Relaxed structures: amorphous Al64Si36 oxynitride with 16% N

A learned potential made each cell by melting and quenching, and DFT then relaxed it at 0 K.

A cell of the glass, with its volume free (Al26N10O54Si15), relaxed in r2SCAN+rVV10:
105
Lattice="10.544 0 0 0 10.544 0 0 0 10.544" pbc="T T T"
O 4.895 5.772 0.232
O 10.003 0.385 0.265
O 4.259 3.302 0.399
Al 6.765 6.201 0.437
Si 3.238 2.103 0.526
N 8.497 5.667 0.778
Al 9.855 7.038 0.881
Al 3.563 9.931 1.043
O 7.143 9.879 1.145
O 1.756 9.698 1.243
Al 4.387 7.212 1.356
O 1.602 4.401 1.544
Si 7.266 2.564 1.569
Al 8.979 10.37 1.657
O 5.99 1.584 1.778
O 6.127 7.011 1.923
O 9.342 8.542 1.907
O 3.218 1.412 1.956
O 8.554 1.665 2.067
Si 6.158 0.054 2.323
O 7.208 3.908 2.443
N 4.743 9.78 2.417
Al 8.583 4.989 2.502
O 0.135 6.524 2.471
N 3.253 7.442 2.725
Si 0.938 3.908 2.942
Al 1.05 9.793 2.945
O 10.116 0.138 3.043
O 9.856 3.953 3.04
N 1.079 2.289 3.318
O 8.203 6.475 3.428
Al 1.745 6.707 3.438
Si 2.609 1.606 3.491
Al 9.775 1.87 3.496
Si 6.608 6.816 3.506
Al 9.577 7.735 3.594
O 7.067 0.056 3.668
Al 3.838 8.915 3.709
O 1.787 4.911 3.942
N 2.48 10.44 3.928
O 0.773 8.35 3.953
O 5.936 5.586 4.211
O 6.341 8.217 4.228
O 3.469 2.664 4.361
O 8.779 8.894 4.738
Si 7.3 9.45 4.816
O 9.04 2.1 5.046
Al 2.851 4.105 5.163
O 10.032 6.773 5.271
O 2.283 6.928 5.311
O 4.232 8.55 5.574
Al 2.411 10.499 5.729
Al 5.824 4.992 5.827
Al 0.88 7.813 5.763
O 4.076 5.149 5.89
O 4.051 0.504 6.012
O 1.274 1.153 6.328
Al 8.438 3.063 6.304
Al 3.737 6.859 6.276
N 6.622 9.95 6.315
O 6.684 3.605 6.397
O 1.836 3.775 6.518
Si 4.945 9.796 6.499
O 9.289 4.592 6.641
O 1.32 9.301 6.559
Si 9.714 6.099 6.7
O 6.223 6.311 6.934
Si 1.636 2.439 7.316
Al 0.332 0.02 7.424
O 0.551 6.69 7.426
O 8.607 7.036 7.594
O 9.234 9.995 7.577
Al 7.566 0.354 7.664
O 8.007 2.081 7.772
O 3.792 7.136 7.992
O 3.016 1.956 8.096
N 4.26 9.762 8.119
O 0.274 2.355 8.174
Al 6.469 3.109 8.187
Si 7.176 6.345 8.217
O 5.638 1.499 8.369
Si 4.156 0.891 8.551
O 5.107 4.18 8.642
Al 8.676 8.636 8.746
O 7.616 4.825 8.759
O 1.069 0.173 9.015
Si 3.681 8.39 8.996
Al 0.831 7.131 9.107
O 7.342 9.855 9.079
O 2.094 8.317 9.455
O 2.586 4.753 9.626
N 6.98 7.37 9.559
Al 0.254 1.704 9.837
Si 4.194 4.546 9.882
N 10.065 8.196 9.863
Al 8.627 4.246 10.145
O 3.774 0.748 10.238
O 10.248 3.523 10.288
O 0.528 5.874 10.285
Al 6.357 9.008 10.25
Al 0.678 9.592 10.312
O 1.768 2.479 10.51
O 7.464 2.969 10.531
Si 1.206 4.345 10.521
N 4.488 8.571 10.537

A cell of the glass, with its volume free (Al26N10O52Si14), relaxed in r2SCAN+rVV10:
102
Lattice="10.4946 0 0 0 10.4946 0 0 0 10.4946" pbc="T T T"
Al 1.345 7.001 0.211
Al 6.634 1.411 0.322
O 6.086 3.054 0.555
N 0.83 8.56 0.892
O 8.564 3.474 0.994
O 3.406 9.407 1.019
O 8.624 9.136 1.075
Si 1.848 9.908 1.119
Al 10.346 3.434 1.154
Al 4.221 6.105 1.204
O 1.791 2.929 1.3
O 5.891 9.086 1.33
O 7.37 0.982 1.89
O 5.494 5.198 1.895
Si 5.571 3.638 1.985
Al 9.996 8.652 2.184
Si 4.463 8.964 2.17
O 10.043 2.029 2.324
O 0.007 4.751 2.276
O 2.832 5.352 2.414
O 4.236 7.372 2.447
Al 7.629 9.799 2.44
Al 8.306 2.397 2.495
O 4.256 2.917 2.522
Al 2.684 3.614 2.703
O 9.485 7.124 2.743
N 1.643 10.48 2.749
O 6.802 3.373 3.059
Al 0.822 1.462 3.356
Si 9.812 5.71 3.371
O 9.244 9.744 3.404
Al 3.003 6.627 3.642
N 4.184 9.725 3.601
O 2.003 8.03 3.769
Si 2.531 9.554 3.938
O 1.861 2.8 4.057
O 8.405 5.201 4.13
O 6.94 9.518 4.09
O 8.491 2.663 4.419
Si 7.411 3.978 4.507
O 0.387 5.823 4.584
Al 5.422 10.043 4.886
O 0.386 1.159 5.09
Al 8.546 9.46 5.072
O 5.477 1.23 5.168
O 3.515 5.985 5.166
O 2.384 9.936 5.562
N 6.303 4.114 5.748
Al 9.331 1.946 5.785
O 10.244 8.864 5.849
Al 1.593 2.453 5.899
Al 5.206 2.617 6.034
O 8.649 0.361 6.168
Al 0.219 5.218 6.154
O 0.108 3.463 6.292
O 5.027 8.987 6.308
Al 0.777 10.242 6.31
O 7.877 8.358 6.413
O 3.203 2.972 6.493
Si 3.096 5.944 6.707
O 1.659 5.358 7.05
Al 9.447 7.841 7.011
O 9.564 6.064 7.207
Al 3.385 9.249 7.224
O 8.66 2.431 7.347
Al 6.008 4.958 7.372
O 3.169 7.42 7.447
Al 6.419 8.629 7.406
N 0.774 1.401 7.598
O 6.547 0.098 7.69
O 3.807 0.36 7.771
N 4.138 5.095 7.843
O 6.225 6.763 7.751
N 5.259 2.567 7.933
O 1.466 9.455 7.921
Al 8.154 0.862 7.969
Si 3.776 3.392 8.04
Al 10.158 2.949 8.166
Si 5.199 0.899 8.352
Si 0.762 0.173 8.795
O 9.691 7.785 8.765
O 9.208 4.327 8.896
O 6.72 4.813 8.994
Si 9.56 5.977 9.018
Al 4.048 6.851 8.988
O 9.542 10.339 8.96
O 4.448 8.613 9.109
O 2.893 2.979 9.335
N 6.996 8.496 9.336
Si 6.77 6.578 9.392
O 7.775 1.829 9.537
Al 8.768 8.868 9.847
O 0.323 2.856 9.906
Al 7.749 3.636 9.886
O 0.407 5.845 9.909
N 5.404 0.426 9.998
O 8.267 6.346 10.037
Si 5.623 9.258 10.089
N 1.571 0.557 10.304
Si 1.809 2.258 10.296
O 5.366 6.549 10.256
O 2.983 6.523 10.42

A cell of the glass, with its volume free (Al24N10O51Si15), relaxed in r2SCAN+rVV10:
100
Lattice="10.4765 0 0 0 10.4765 0 0 0 10.4765" pbc="T T T"
O 0.972 8.806 0.007
Si 3.284 5.02 0.116
Si 9.285 1.821 0.205
O 6.438 7.884 0.236
Al 5.157 0.052 0.293
Al 3.271 2.089 0.306
Al 2.576 9.669 0.379
O 10.123 3.226 0.534
O 4.165 8.874 0.479
N 4.524 6.094 0.612
O 9.864 0.52 0.89
O 7.811 2.034 1.015
Al 7.506 3.818 1.05
O 1.812 1.977 1.169
O 4.557 1.402 1.414
O 5.832 4.043 1.39
O 2.549 4.564 1.435
O 10.334 5.843 1.359
Al 0.261 9.673 1.507
O 6.435 10.24 1.627
Si 10.135 4.305 1.817
Si 5.358 5.467 1.995
Al 6.53 8.488 1.996
N 2.031 10.019 2.175
Al 7.287 1.088 2.488
N 8.585 4.134 2.454
O 6.773 6.111 2.544
Si 1.862 1.232 2.59
Al 10.344 6.905 2.782
O 5.132 8.132 2.915
O 7.853 8.435 3.003
N 10.332 8.757 3.008
Si 4.594 1.421 3.107
O 0.752 4.136 3.104
Al 2.33 5.207 3.053
O 1.621 6.87 3.12
O 4.273 5.527 3.197
O 3.112 2.061 3.397
O 0.559 1.466 3.507
N 6.086 2.1 3.497
Si 7.961 5.344 3.481
O 8.407 0.451 3.733
Al 1.769 8.63 3.73
Si 8.908 9.269 3.825
O 4.417 10.461 3.798
O 9.18 6.289 3.928
Si 4.764 8.943 4.269
Al 0.576 2.942 4.409
N 7.3 4.546 4.833
O 2.674 5.017 4.832
Al 3.963 6.327 4.811
N 3.37 8.112 4.804
Si 6.322 3.04 4.9
O 5.947 9.058 5.345
O 1.196 9.137 5.391
N 8.846 9.239 5.52
O 4.891 3.348 5.567
O 9.937 3.529 5.647
Al 8.376 0.757 5.72
O 1.748 2.665 5.716
Al 3.204 3.614 5.776
N 7.498 2.359 5.99
Si 8.375 3.82 5.953
O 5.163 6.368 5.993
O 10.048 1.015 6.394
Al 7.26 8.913 6.409
Al 10.399 9.718 6.412
Al 2.469 8.419 6.456
Al 0.607 2.379 7.062
O 2.033 6.789 7.1
O 7.496 0.023 7.2
O 3.175 4.375 7.41
O 2.982 9.793 7.406
O 8.435 4.542 7.483
O 3.971 1.873 7.56
Al 5.58 6.627 7.592
O 7.021 7.802 7.807
Si 1.991 5.416 7.934
O 0.252 9.001 7.935
O 0.625 4.375 8.016
Si 2.965 0.743 8.165
O 1.495 1.48 8.248
Al 4.575 3.397 8.224
O 5.664 4.974 8.274
Al 7.214 1.135 8.514
Al 7.115 4.113 8.613
O 6.244 2.605 8.725
O 4.605 7.507 8.748
Al 9.627 5.066 8.854
O 8.804 1.749 9.133
O 10.16 6.677 9.071
Si 10.314 8.27 9.286
Al 7.276 8.744 9.348
O 2.372 5.743 9.486
O 6.411 10.326 9.494
N 3.438 0.518 9.83
O 3.785 3.559 9.906
O 8.907 8.818 9.868
O 8.133 4.578 9.959
Si 4.84 7.525 10.313

A cell of the glass, with its volume free (Al26N10O52Si14), relaxed in r2SCAN+rVV10:
102
Lattice="10.57 0 0 0 10.57 0 0 0 10.57" pbc="T T T"
O 0.649 3.842 0.093
Al 7.162 2.913 0.173
Al 9.285 7.342 0.155
O 3.553 1.88 0.379
O 6.834 4.723 0.674
Al 9.705 1.597 0.768
O 8.678 3.051 1.063
O 1.319 7.93 1.132
O 8.762 0.259 1.224
N 4.11 7.983 1.356
Al 8.655 4.849 1.457
Al 5.73 9.11 1.583
O 4.818 0.076 1.706
Si 0.892 3.49 1.669
Al 3.684 2.681 1.9
O 8.803 6.744 1.875
N 0.485 1.888 1.992
O 5.387 3.002 2.001
Si 5.956 4.49 2.025
O 2.409 3.884 2.099
Si 2.593 8.04 2.205
O 4.634 5.379 2.266
O 10.353 4.518 2.462
N 7.382 9.036 2.624
Si 8.22 10.556 2.68
O 7.304 4.622 2.986
O 2.442 9.485 2.951
Al 3.733 0.041 3.063
Si 8.362 7.728 3.119
O 7.33 1.104 3.397
O 3.284 1.724 3.391
N 2.258 6.789 3.351
Si 3.661 5.841 3.511
O 9.603 0.013 3.671
Al 0.473 1.147 3.669
O 9.844 7.981 3.885
O 4.729 6.953 4.091
Al 10.404 4.12 4.207
O 7.497 7.021 4.289
O 4.954 10.276 4.264
O 0.995 2.761 4.507
O 3.556 4.514 4.55
Al 6.112 1.116 4.578
Al 0.849 7.095 4.573
Al 2.753 2.86 4.674
Al 7.333 3.988 4.657
O 5.924 2.872 4.761
Si 6.066 6.787 4.947
O 0.995 0.078 5.081
Al 9.944 9.442 5.067
O 0.547 5.474 5.2
N 8.976 4.021 5.288
O 6.207 5.236 5.415
Al 4.845 4.08 5.914
Al 4.953 9.479 5.859
N 0.671 8.317 6.041
O 8.51 9.591 6.043
O 3.68 2.52 6.144
O 5.641 7.816 6.158
O 3.275 9.595 6.301
Si 1.666 9.727 6.319
N 6.091 0.356 6.374
Al 9.99 4.909 6.513
O 8.598 1.478 6.908
Si 7.748 0.109 6.969
Al 4.933 1.603 7.143
O 4.398 5.476 7.106
O 5.822 3.162 7.186
O 9.441 6.29 7.53
Al 0.27 7.412 7.708
O 1.104 10.305 7.712
Al 5.672 6.745 7.792
O 1.7 6.521 7.886
N 10.31 3.884 8.046
O 6.841 5.456 8.182
Al 9.079 2.42 8.259
Al 3.165 5.828 8.307
O 6.777 7.946 8.289
Si 6.279 3.944 8.524
O 7.66 10.313 8.554
O 4.341 1.232 8.716
Al 8.651 5.118 8.763
O 1.795 2.179 8.913
N 7.787 3.415 9.05
O 2.581 4.334 9.041
Al 0.861 0.706 9.095
Si 1.047 3.66 9.1
O 4.408 6.895 9.161
Al 3.547 2.73 9.395
Si 7.044 9.055 9.37
O 9.916 1.514 9.534
O 5.025 3.784 9.516
O 0.053 7.979 9.506
O 2.764 8.699 9.628
Si 4.199 8.174 10.227
N 5.516 9.327 10.194
O 9.163 5.647 10.346
Si 1.293 8.771 10.31
Al 4.947 0.679 10.49
O 6.474 1.405 10.534
O 8.066 8.481 10.465
O 0.97 10.307 10.515
